Relaxed structures: P42/mnm SnO2(100) on I4/mmm Ba2ZrS4(001)

3 cells of SnO2(100) on 2 of Ba2ZrS4(001), with [010] along [010]; the film is strained by +4.3% and +3.1% in the plane and −4.6% along its normal. The learned potential PET-MAD placed the film on the substrate, for up to three pairs of terminations. DFT then relaxed up to 6 Å on each side of the interface, with the rest of the substrate held and the rest of the film rigid, and the same atoms of each slab alone.

The interface (12 Ba, 48 O, 24 S, 24 Sn and 6 Zr atoms), relaxed in r2SCAN+rVV10:
114
Lattice="4.9585 0 0 0 9.917 0 0 0 53.76" pbc="T T F"
S 4.952 4.953 6.724
S 4.952 9.911 6.724
Ba 2.486 2.478 7.159
Ba 2.486 7.436 7.159
S 0.006 2.477 9.298
Zr 0.003 4.956 9.262
S 2.48 4.956 9.297
S 0.006 7.435 9.298
Zr 0.003 9.915 9.262
S 2.48 9.915 9.297
Ba 2.479 2.479 11.534
Ba 2.479 7.438 11.534
S 0 0 11.877
S 0 4.958 11.877
S 2.479 2.479 14.6
S 2.479 7.438 14.6
Ba 0 0 14.943
Ba 0 4.958 14.943
S 2.479 0 17.179
S 0 2.479 17.179
Zr 2.479 2.479 17.179
S 2.479 4.958 17.179
S 0 7.438 17.179
Zr 2.479 7.438 17.179
Ba 0 0 19.416
Ba 0 4.958 19.416
S 2.479 2.479 19.759
S 2.479 7.438 19.759
S 0 0 22.482
S 0 4.958 22.482
Ba 2.479 2.479 22.825
Ba 2.479 7.438 22.825
S 4.924 7.437 24.831
S 2.47 0.06 25.03
S 2.47 4.898 25.031
Zr 4.946 4.968 25.057
Zr 4.947 9.906 25.057
S 4.869 2.479 25.218
Ba 2.489 7.438 26.993
Ba 2.258 2.478 27.418
S 0.222 5.329 27.644
S 0.222 9.546 27.644
O 3.105 7.437 29.343
O 3.151 1.005 29.354
O 3.151 3.951 29.353
Sn 4.038 5.735 30.013
Sn 4.038 9.139 30.014
Sn 4.021 2.478 30.428
O 0.201 7.437 30.829
O 0.209 0.83 30.944
O 0.209 4.127 30.944
O 2.608 5.748 31.524
O 2.608 9.126 31.525
O 2.55 2.478 31.741
Sn 1.639 7.437 32.306
Sn 1.592 0.789 32.457
Sn 1.592 4.167 32.457
O 0.572 2.478 33.263
O 0.644 5.813 33.272
O 0.643 9.06 33.271
O 3.13 0.81 33.807
O 3.13 4.144 33.807
O 3.132 7.435 33.757
Sn 4.067 2.476 34.671
Sn 4.067 5.782 34.671
Sn 4.067 9.087 34.671
O 0.028 0.829 35.583
O 0.028 4.135 35.583
O 0.028 7.44 35.583
O 2.509 2.482 36.024
O 2.509 5.788 36.024
O 2.509 9.093 36.024
Sn 1.588 0.823 36.936
Sn 1.588 4.129 36.936
Sn 1.588 7.435 36.936
O 0.667 2.471 37.848
O 0.667 5.777 37.848
O 0.667 9.082 37.848
O 3.146 0.818 38.29
O 3.146 4.124 38.29
O 3.146 7.429 38.29
Sn 4.067 2.476 39.202
Sn 4.067 5.782 39.202
Sn 4.067 9.087 39.202
O 0.028 0.829 40.114
O 0.028 4.135 40.114
O 0.028 7.44 40.114
O 2.509 2.482 40.556
O 2.509 5.788 40.556
O 2.509 9.093 40.556
Sn 1.588 0.823 41.467
Sn 1.588 4.129 41.467
Sn 1.588 7.435 41.467
O 0.669 2.477 42.376
O 0.669 5.782 42.376
O 0.669 9.088 42.376
O 3.14 0.826 42.824
O 3.14 4.131 42.824
O 3.14 7.437 42.824
Sn 4.069 2.478 43.727
Sn 4.069 5.783 43.727
Sn 4.069 9.089 43.727
O 0.05 0.826 44.626
O 0.05 4.131 44.626
O 0.05 7.437 44.626
O 2.632 2.478 45.164
O 2.632 5.784 45.164
O 2.632 9.09 45.164
Sn 1.522 0.825 46.023
Sn 1.522 4.131 46.023
Sn 1.522 7.436 46.023
O 0.951 2.478 47.036
O 0.951 5.783 47.036
O 0.951 9.089 47.036

The strained slab of P42/mnm SnO2(100) alone (48 O and 24 Sn atoms), relaxed in r2SCAN+rVV10:
72
Lattice="4.9585 0 0 0 9.917 0 0 0 32" pbc="T T F"
O 3.394 0.824 7.043
O 3.394 4.129 7.043
O 3.394 7.435 7.042
Sn 3.969 2.477 8.055
Sn 3.969 5.782 8.054
Sn 3.969 9.088 8.054
O 0.127 0.824 8.913
O 0.127 4.13 8.913
O 0.127 7.435 8.913
O 2.506 2.476 9.451
O 2.506 5.782 9.451
O 2.505 9.088 9.45
Sn 1.563 0.824 10.35
Sn 1.563 4.13 10.35
Sn 1.563 7.435 10.35
O 0.636 2.477 11.252
O 0.636 5.783 11.251
O 0.635 9.088 11.251
O 3.122 0.823 11.693
O 3.123 4.129 11.693
O 3.123 7.434 11.693
Sn 4.043 2.475 12.602
Sn 4.043 5.781 12.602
Sn 4.043 9.086 12.602
O 0.004 0.828 13.514
O 0.004 4.134 13.514
O 0.004 7.439 13.514
O 2.484 2.481 13.955
O 2.484 5.787 13.955
O 2.484 9.092 13.955
Sn 1.563 0.822 14.867
Sn 1.563 4.128 14.867
Sn 1.563 7.434 14.867
O 0.642 2.47 15.779
O 0.642 5.776 15.779
O 0.642 9.081 15.779
O 3.121 0.817 16.221
O 3.121 4.123 16.221
O 3.121 7.428 16.221
Sn 4.043 2.475 17.133
Sn 4.043 5.781 17.133
Sn 4.043 9.086 17.133
O 0.004 0.828 18.045
O 0.004 4.134 18.045
O 0.004 7.439 18.045
O 2.484 2.481 18.487
O 2.484 5.787 18.487
O 2.484 9.092 18.487
Sn 1.563 0.822 19.398
Sn 1.563 4.128 19.398
Sn 1.563 7.434 19.398
O 0.644 2.476 20.307
O 0.644 5.782 20.307
O 0.644 9.087 20.307
O 3.115 0.825 20.756
O 3.115 4.13 20.756
O 3.115 7.436 20.756
Sn 4.045 2.477 21.658
Sn 4.045 5.782 21.658
Sn 4.045 9.088 21.658
O 0.025 0.825 22.557
O 0.025 4.13 22.557
O 0.025 7.436 22.557
O 2.607 2.477 23.095
O 2.607 5.783 23.095
O 2.607 9.089 23.095
Sn 1.497 0.824 23.954
Sn 1.497 4.13 23.954
Sn 1.497 7.436 23.954
O 0.926 2.477 24.967
O 0.926 5.782 24.967
O 0.926 9.088 24.967
